Relaxed structures: P63mc GaN(10-10) on Pmn21 Cu2CdSiSe4(110)

4 cells of GaN(10-10) on 1 of Cu2CdSiSe4(110), with [1-210] along [001]; the film is strained by +3.0% and +1.1% in the plane and −1.3% along its normal. The learned potential PET-MAD placed the film on the substrate, for up to three pairs of terminations. DFT then relaxed up to 6 Å on each side of the interface, with the rest of the substrate held and the rest of the film rigid, and the same atoms of each slab alone.

The interface (10 Cd, 20 Cu, 56 Ga, 56 N, 40 Se and 10 Si atoms), relaxed in r2SCAN+rVV10:
192
Lattice="6.5564 0 0 0 10.4746 0 0 0 57.6" pbc="T T F"
Se 2.696 9.761 6.961
Se 5.617 1.955 7.487
Cd 0.272 10.16 7.768
Cu 3.415 1.249 8.019
Se 2.519 6.276 8.081
Si 3.228 8.334 8.664
Se 5.539 8.141 8.77
Cu 0.368 6.187 8.882
Se 2.194 2.754 9.334
Si 6.462 2.562 9.507
Se 5.543 4.615 9.885
Cu 3.094 4.921 9.929
Cu 6.549 9.295 10.63
Se 2.402 9.072 10.702
Cd 3.235 1.104 11.147
Se 5.897 1.081 11.176
Se 2.626 5.514 12.182
Cd 6.533 5.529 12.165
Cu 3.278 7.798 12.564
Se 5.665 8.023 12.586
Cu 0 1.911 13.331
Se 2.387 1.969 13.55
Si 3.226 4.082 13.871
Se 5.519 3.952 14.024
Se 2.24 8.815 14.466
Si 6.504 8.686 14.618
Se 5.665 0.325 14.94
Cu 3.278 0.382 15.158
Se 2.387 4.745 15.904
Cu 0 4.97 15.925
Cd 3.255 7.239 16.324
Se 5.904 7.253 16.308
Se 2.626 1.133 17.349
Cd 6.533 1.147 17.332
Cu 3.278 3.417 17.731
Se 5.665 3.642 17.753
Cu 0 8.004 18.498
Se 2.387 8.062 18.716
Si 3.226 10.175 19.038
Se 5.519 10.046 19.191
Se 2.24 4.434 19.632
Si 6.504 4.304 19.785
Se 5.665 6.418 20.107
Cu 3.278 6.476 20.325
Se 2.387 0.363 21.07
Cu 0 0.588 21.092
Cd 3.255 2.858 21.491
Se 5.904 2.872 21.475
Se 2.626 7.226 22.516
Cd 6.533 7.24 22.499
Cu 3.278 9.51 22.898
Se 5.665 9.735 22.92
Cu 0 3.622 23.665
Se 2.387 3.68 23.883
Si 3.226 5.793 24.205
Se 5.519 5.664 24.358
Se 2.24 0.052 24.799
Si 6.504 10.398 24.952
Se 5.665 2.036 25.274
Cu 3.278 2.094 25.492
Se 2.387 6.456 26.237
Cu 0 6.681 26.259
Cd 3.304 8.914 26.588
Se 5.932 9.005 26.666
Cd 6.521 2.708 27.716
Se 2.624 2.814 27.725
Se 5.699 5.261 27.96
Cu 3.304 5.162 28.094
Cu 0.011 9.844 28.87
Se 2.393 9.568 28.962
Si 3.172 1.18 29.257
Se 5.44 1.359 29.762
Si 6.387 6.3 29.872
Se 2.204 6.137 30.042
Se 5.481 8.244 30.284
Se 2.004 1.627 31.176
Se 5.665 4.954 31.542
Cd 2.952 4.087 31.574
Cu 2.96 7.705 31.653
Cu 6.149 2.58 31.774
N 2.896 8.28 33.507
Ga 2.857 1.24 33.557
Ga 6.123 6.41 33.585
N 6.163 8.265 33.644
N 6.159 2.969 33.729
N 2.902 3.168 33.66
Ga 6.148 1.099 33.759
Ga 2.87 6.409 33.79
Ga 1.23 8.919 34.324
Ga 4.539 8.922 34.331
N 1.273 0.427 34.385
N 4.454 0.431 34.351
Ga 1.237 3.721 34.448
N 1.21 5.675 34.406
Ga 4.533 3.725 34.483
N 4.511 5.681 34.468
Ga 1.246 1.104 36.264
Ga 4.496 1.102 36.261
N 1.24 3.071 36.297
N 4.517 3.064 36.316
Ga 1.221 6.371 36.275
Ga 4.518 6.378 36.297
N 1.257 8.325 36.252
N 4.5 8.335 36.259
N 2.873 0.456 37.124
N 6.149 0.455 37.102
N 2.867 5.699 37.126
N 6.153 5.692 37.128
Ga 2.875 8.956 37.134
Ga 6.157 8.952 37.114
Ga 2.875 3.728 37.152
Ga 6.158 3.716 37.154
Ga 2.875 1.107 38.966
Ga 6.154 1.107 38.966
N 2.874 3.08 38.981
N 6.152 3.08 38.981
Ga 2.875 6.344 38.966
Ga 6.154 6.344 38.966
N 2.874 8.318 38.981
N 6.152 8.318 38.981
N 1.237 0.461 39.845
N 4.515 0.461 39.845
N 1.237 5.698 39.845
N 4.515 5.698 39.845
Ga 1.235 3.725 39.86
Ga 4.513 3.725 39.86
Ga 1.235 8.962 39.86
Ga 4.513 8.962 39.86
Ga 1.236 1.107 41.687
Ga 4.514 1.107 41.687
N 1.235 3.08 41.702
N 4.513 3.08 41.702
Ga 1.236 6.344 41.687
Ga 4.514 6.344 41.687
N 1.235 8.318 41.702
N 4.513 8.318 41.702
N 2.876 0.461 42.566
N 6.154 0.461 42.566
Ga 2.874 3.725 42.581
Ga 6.152 3.725 42.581
N 2.876 5.698 42.566
N 6.154 5.698 42.566
Ga 2.874 8.962 42.581
Ga 6.152 8.962 42.581
Ga 2.875 1.107 44.408
Ga 6.154 1.107 44.408
N 2.874 3.08 44.423
N 6.152 3.08 44.423
Ga 2.875 6.344 44.408
Ga 6.154 6.344 44.408
N 2.874 8.318 44.423
N 6.152 8.318 44.423
N 1.237 0.461 45.287
N 4.515 0.461 45.287
Ga 1.235 3.725 45.302
Ga 4.513 3.725 45.302
N 1.237 5.698 45.287
N 4.515 5.698 45.287
Ga 1.235 8.962 45.302
Ga 4.513 8.962 45.302
Ga 1.237 1.09 47.139
Ga 4.516 1.09 47.139
N 1.235 3.069 47.148
N 4.514 3.069 47.148
Ga 1.237 6.327 47.139
Ga 4.516 6.327 47.139
N 1.235 8.306 47.148
N 4.514 8.306 47.148
N 2.876 0.462 47.998
N 6.154 0.462 47.998
Ga 2.875 3.742 47.967
Ga 6.154 3.742 47.967
N 2.876 5.699 47.998
N 6.154 5.699 47.998
Ga 2.875 8.979 47.967
Ga 6.154 8.979 47.967
Ga 2.878 1.078 49.925
Ga 6.156 1.078 49.925
N 2.877 3.047 49.879
N 6.155 3.047 49.879
Ga 2.878 6.315 49.925
Ga 6.156 6.315 49.925
N 2.877 8.285 49.879
N 6.155 8.285 49.879
Ga 1.237 3.872 50.441
Ga 4.516 3.872 50.441
Ga 1.237 9.109 50.441
Ga 4.516 9.109 50.441
N 1.238 0.439 50.663
N 4.516 0.439 50.663
N 1.238 5.677 50.663
N 4.516 5.677 50.663

The strained slab of P63mc GaN(10-10) alone (56 Ga and 56 N atoms), relaxed in r2SCAN+rVV10:
112
Lattice="6.5564 0 0 0 10.4746 0 0 0 30.24" pbc="T T F"
N 2.883 3.058 6.605
N 6.161 3.058 6.605
N 2.883 8.296 6.605
N 6.161 8.296 6.605
Ga 2.883 1.253 6.807
Ga 6.161 1.253 6.807
Ga 2.883 6.491 6.808
Ga 6.161 6.491 6.807
Ga 1.244 3.697 7.326
Ga 4.522 3.697 7.326
Ga 1.244 8.934 7.326
Ga 4.522 8.934 7.326
N 1.244 0.429 7.376
N 4.522 0.43 7.376
N 1.244 5.667 7.376
N 4.522 5.667 7.376
Ga 1.244 1.125 9.28
Ga 4.522 1.125 9.28
N 1.243 3.081 9.261
N 4.521 3.081 9.261
Ga 1.244 6.362 9.28
Ga 4.522 6.362 9.28
N 1.243 8.319 9.261
N 4.521 8.318 9.261
N 2.883 0.453 10.107
N 6.161 0.453 10.107
Ga 2.882 3.71 10.113
Ga 6.161 3.71 10.113
N 2.883 5.69 10.107
N 6.161 5.69 10.107
Ga 2.882 8.947 10.113
Ga 6.161 8.947 10.113
Ga 2.883 1.107 11.952
Ga 6.161 1.107 11.952
N 2.882 3.081 11.967
N 6.16 3.081 11.967
Ga 2.883 6.345 11.952
Ga 6.161 6.345 11.952
N 2.882 8.318 11.967
N 6.16 8.318 11.967
N 1.244 0.462 12.831
N 4.522 0.462 12.831
Ga 1.243 3.726 12.846
Ga 4.521 3.726 12.846
N 1.244 5.699 12.831
N 4.522 5.699 12.831
Ga 1.243 8.963 12.846
Ga 4.521 8.963 12.846
Ga 1.244 1.107 14.673
Ga 4.522 1.107 14.673
N 1.242 3.081 14.688
N 4.521 3.081 14.688
Ga 1.244 6.345 14.673
Ga 4.522 6.345 14.673
N 1.242 8.318 14.688
N 4.521 8.318 14.688
N 2.883 0.462 15.552
N 6.161 0.462 15.552
Ga 2.882 3.726 15.566
Ga 6.16 3.726 15.566
N 2.883 5.699 15.552
N 6.161 5.699 15.552
Ga 2.882 8.963 15.566
Ga 6.16 8.963 15.566
Ga 2.883 1.107 17.394
Ga 6.161 1.107 17.394
N 2.882 3.081 17.409
N 6.16 3.081 17.409
Ga 2.883 6.345 17.394
Ga 6.161 6.345 17.394
N 2.882 8.318 17.409
N 6.16 8.318 17.409
N 1.244 0.462 18.273
N 4.522 0.462 18.273
Ga 1.243 3.726 18.287
Ga 4.521 3.726 18.287
N 1.244 5.699 18.273
N 4.522 5.699 18.273
Ga 1.243 8.963 18.287
Ga 4.521 8.963 18.287
Ga 1.245 1.091 20.124
Ga 4.523 1.091 20.124
N 1.243 3.07 20.133
N 4.521 3.07 20.133
Ga 1.245 6.328 20.124
Ga 4.523 6.328 20.124
N 1.243 8.307 20.133
N 4.521 8.307 20.133
N 2.884 0.463 20.984
N 6.162 0.463 20.984
Ga 2.883 3.742 20.953
Ga 6.161 3.742 20.953
N 2.884 5.7 20.984
N 6.162 5.7 20.984
Ga 2.883 8.98 20.953
Ga 6.161 8.98 20.953
Ga 2.885 1.079 22.911
Ga 6.164 1.079 22.911
N 2.885 3.048 22.865
N 6.163 3.048 22.865
Ga 2.885 6.316 22.911
Ga 6.164 6.316 22.911
N 2.885 8.286 22.865
N 6.163 8.286 22.865
Ga 1.245 3.873 23.426
Ga 4.523 3.873 23.426
Ga 1.245 9.11 23.426
Ga 4.523 9.11 23.426
N 1.245 0.44 23.649
N 4.523 0.44 23.649
N 1.245 5.678 23.649
N 4.523 5.678 23.649
